Relaxed structures from a DFT study of an interstitial O2 molecule in amorphous InGaZnO4 of low density (4.75 g/cm³)

They can include metastable forms and reference structures, such as a clean host or a free molecule. Learned potentials proposed many of the starting structures, and made any amorphous part.

A periodic cell (Ga24In24O98Zn24, charge -2), relaxed in HSE06:
170
Lattice="13.9141 0 0 0 13.9141 0 0 0 13.9141" pbc="T T T"
O 6.303 8.993 0.112
Zn 7.74 13.746 0.094
O 11.025 8.847 0.217
O 3.564 5.823 0.256
Zn 2.269 9.829 0.321
Zn 4.786 1.426 0.378
O 6.775 1.543 0.546
O 6.622 12.277 0.542
In 7.36 7.188 0.557
In 11.087 10.963 0.588
O 4.06 13.555 0.606
In 13.248 8.446 0.813
O 0.314 5.547 0.906
O 1.404 8.227 0.917
O 8.966 10.794 0.966
O 13.064 10.487 1.223
Zn 9.48 4.739 1.346
O 11.372 3.993 1.374
Zn 2.11 6.457 1.422
O 4.857 3.216 1.558
O 11.583 0.634 1.669
O 9.047 6.577 1.707
Ga 5.204 12.586 1.651
Zn 5.497 9.057 1.838
Zn 10.394 7.935 1.937
Zn 6.677 2.688 2.119
Zn 12.738 5.357 2.105
O 2.154 10.862 2.118
O 12.243 7.355 2.302
O 6.383 7.345 2.443
O 8.082 4.104 2.566
O 10.783 11.833 2.567
O 5.04 10.908 2.683
In 11.529 2.354 2.825
O 3.923 8.441 2.753
Ga 9.158 10.91 2.783
In 0.255 11.167 2.846
Ga 11.771 13.275 3.009
Zn 4.08 4.118 3.051
O 2.827 5.674 3.1
Zn 7.625 6.002 3.206
O 9.697 9.222 3.234
Ga 3.313 10.084 3.295
O 5.654 13.385 3.277
O 13.57 13.039 3.351
O 13.468 2.514 3.483
O 7.026 1.997 3.911
O 12.521 5.204 4.012
In 4.732 6.984 3.973
O 7.943 11.479 4.013
Ga 6.131 11.766 4.026
Ga 8.399 3.227 4.195
O 5.612 5.122 4.159
O 10.122 2.718 4.274
Zn 12.613 7.13 4.34
O 11.555 0.525 4.373
O 3.986 2.868 4.573
O 0.695 7.336 4.609
Ga 1.834 5.89 4.674
O 8.521 6.665 4.748
O 13.851 10.267 4.654
In 5.334 1.234 4.782
In 13.691 0.827 4.863
Ga 13.302 3.803 4.857
O 2.798 9.717 4.974
In 9.518 8.373 5.085
O 1.097 4.352 5.295
Ga 1.116 9.006 5.269
O 1.654 1.119 5.544
O 11.465 8.027 5.593
O 5.522 11.029 5.581
O 8.019 4.147 5.704
O 3.396 6.174 5.656
Zn 2.249 2.856 5.787
O 5.779 7.485 5.83
O 4.394 13.689 5.805
In 4.729 4.362 5.972
Zn 8.374 11.401 6.009
In 10.898 1.536 6.074
O 12.649 2.613 6.075
Zn 13.828 11.673 6.226
In 7.356 6.092 6.321
O 8.17 9.435 6.275
O 1.758 12.098 6.433
O 13.223 13.562 6.59
In 6.014 9.333 6.736
Zn 2.578 13.793 6.673
O 5.755 2.07 6.83
Ga 5.36 12.515 6.793
O 9.787 12.22 6.901
O 7.136 12.779 6.866
O 9.083 1.441 6.983
O 1.265 8.945 7.097
In 7.575 2.892 7.226
Zn 3.887 7.22 7.172
Zn 11.915 8.983 7.159
O 3.353 3.479 7.288
In 2.76 10.572 7.301
O 11.985 13.865 7.277
O 12.69 10.729 7.402
O 6.068 4.881 7.509
O 4.131 9.067 7.59
O 8.528 6.78 7.927
In 8.671 13.593 8.03
Ga 4.366 2.216 8.127
O 4.246 11.893 8.084
Zn 8.559 8.776 8.238
In 11.33 11.964 8.275
O 10.332 9.318 8.406
O 3.456 0.686 8.465
O 6.807 9.509 8.688
O 8.597 3.718 8.783
Ga 0.589 9.137 8.797
O 12.852 8.406 8.936
O 4.046 6.59 8.96
Ga 8.595 5.52 9.231
O 1.519 10.72 9.2
O 7.74 0.75 9.615
In 5.252 5.129 9.641
O 9.997 12.995 9.571
O 5.161 2.974 9.651
O 6.14 12.238 9.82
In 4.199 13.203 9.766
Zn 3.587 8.137 9.926
Ga 11.468 9.211 9.852
Ga 5.875 10.427 9.951
Zn 8.181 2.508 10.139
O 1.569 8.158 10.051
O 7.115 5.705 10.335
O 11.658 10.963 10.283
O 4.101 9.98 10.394
O 9.756 5.33 10.657
Ga 2.396 10.717 10.808
Ga 7.049 13.461 10.831
O 5.432 0.418 11.243
O 10.985 8.023 11.164
Ga 5.459 2.27 11.342
Zn 11.302 6.168 11.295
In 10.113 11.946 11.324
O 3.002 12.424 11.283
O 4.482 5.071 11.631
O 7.223 2.954 11.723
O 6.357 10.089 11.711
Ga 1.045 8.158 11.8
O 3.942 7.94 12.014
In 8.162 5.311 12.097
O 1.525 6.307 12.113
O 8.105 12.675 12.091
O 9.328 10.2 12.199
O 1.568 9.877 12.26
Ga 3.351 6.261 12.404
O 12.307 5.112 12.531
Ga 9.978 8.548 12.6
Ga 4.935 9.346 12.609
O 13.397 7.714 12.731
O 11.986 2.172 12.776
O 4.431 2.562 12.795
O 8.688 7.278 12.845
Zn 3.714 12.425 13.033
Ga 13.896 5.914 13.091
O 11.217 12.453 13.062
In 7.588 10.797 13.262
Zn 8.195 2.467 13.365
Ga 11.367 3.719 13.372
O 9.474 4.052 13.365
In 11.205 0.523 13.574
O 9.23 0.909 13.635
O 3.978 10.57 13.622
In 4.966 4.376 13.675
O 6.822 5.315 13.714
